Relaxed point defects in InGeSe3 (R-3)

Each is one defect in a periodic cell, named by the atoms that it adds and removes. Nearby atoms may have rearranged, and its site needn't be the most stable one. Unless it was free, the lattice is the bulk crystal's, which may come from another functional.

One interstitial Ge atom (Ge11In10Se30, charge +2), relaxed in r2SCAN+rVV10:
51
Lattice="0 -7.6216 -6.763 9.9008 -5.7162 0 -3.3003 -9.527 6.763" pbc="T T T"
Ge -0.035 -7.621 -5.587
Se 2.135 -11.381 -5.05
Se 5.479 -9.624 -5.077
Se 2.291 -7.586 -5.066
Se 8.832 -15.356 -4.954
Se 5.634 -13.32 -4.988
Se 8.703 -11.365 -4.994
Ge 3.31 -9.528 -3.385
Se 7.603 -17.149 -1.79
Se 4.429 -15.134 -1.757
Se 1.224 -13.367 -1.825
Se 7.804 -13.404 -1.78
Se 7.68 -9.417 -1.822
Se 0.973 -5.735 -1.787
Se 4.314 -11.467 -1.71
Se 1.125 -9.43 -1.696
Se 4.47 -7.673 -1.724
Ge 3.298 -17.144 -1.197
Ge -0.013 -11.465 -1.186
Ge 6.64 -11.432 -1.19
Ge 3.252 -5.689 -1.193
In 0.027 -15.166 -0.128
In -0.066 -3.783 -0.116
In 6.587 -19.049 0.006
In 6.614 -15.245 -0.019
In 3.27 -13.42 0.119
In 6.677 -7.652 0.104
In -0.036 -7.543 0.116
In 3.29 -9.538 0.161
Ge 3.313 -17.112 1.182
Ge 0.002 -11.434 1.193
Ge 6.597 -11.426 1.192
Ge 3.356 -5.741 1.184
Se -1.128 -13.446 1.745
Se 5.6 -17.145 1.781
Se 2.074 -15.211 1.822
Se 5.492 -13.425 1.793
Se 2.29 -11.47 1.826
Se -1.161 -9.463 1.801
Se 5.462 -9.45 1.832
Se 2.151 -7.672 1.83
Se -1.008 -5.626 1.793
Se 1.155 -13.285 4.925
Se -2.158 -11.511 4.916
Se 1.013 -9.493 4.928
Se 4.312 -15.335 4.956
Se 4.46 -11.493 4.953
Se -2.192 -7.532 4.959
Ge 6.607 -15.251 5.557
In 3.342 -13.419 6.638
In 0.008 -11.422 6.594

One interstitial Se atom (Ge10In10Se31, charge -3, atomic moments summing to 0.7 μB), loosely relaxed in r2SCAN+rVV10:
51
Lattice="0 -7.6216 -6.763 9.9008 -5.7162 0 -3.3003 -9.527 6.763" pbc="T T T"
Se 8.393 -11.129 -5.373
Se 2.532 -7.703 -5.295
Ge 0.025 -7.447 -5.329
Se 5.662 -13.254 -5.006
Se 5.459 -9.5 -4.869
Se 8.719 -15.211 -4.822
Se 2.388 -11.296 -4.796
Se 0.372 -6.432 -3.19
Ge 2.838 -6.046 -2.983
Se 7.66 -17.065 -1.706
Se 4.497 -15.067 -1.704
Se 1.217 -13.307 -1.736
Se 4.407 -11.387 -1.588
Se 1.203 -9.401 -1.583
Se 7.822 -13.415 -1.481
Se 7.873 -9.463 -1.535
Se 4.351 -7.638 -1.415
Ge 3.337 -17.076 -1.187
Ge 0.038 -11.368 -1.068
Ge 6.69 -11.395 -0.941
Se 1.33 -5.618 -0.825
In 6.539 -19.008 -0.111
In 0.059 -15.228 -0.115
In 3.426 -2.04 -0.044
In 6.585 -15.18 0.146
In 3.372 -13.276 0.083
In 6.615 -7.553 0.1
In 3.333 -9.469 0.227
In 0.084 -7.667 0.429
In 0.125 -3.635 0.47
Ge 3.368 -5.718 0.766
Ge 3.293 -17.136 1.196
Ge 0.033 -11.459 1.295
Ge 6.65 -11.389 1.429
Se 5.603 -17.096 1.778
Se 2.204 -15.098 1.774
Se -1.177 -13.435 1.753
Se 2.311 -11.46 1.916
Se 5.464 -13.37 1.964
Se -1.164 -9.546 1.999
Se 5.512 -9.402 1.965
Se 2.306 -7.66 1.986
Se -0.993 -5.699 2.103
Se 4.486 -11.345 4.814
Se 4.385 -15.358 4.933
Se 1.083 -9.472 4.914
Se -2.165 -7.557 4.984
Se 1.072 -13.328 5.066
Se -2.176 -11.508 5.125
Ge 6.609 -15.235 5.767
In 3.194 -13.404 6.481
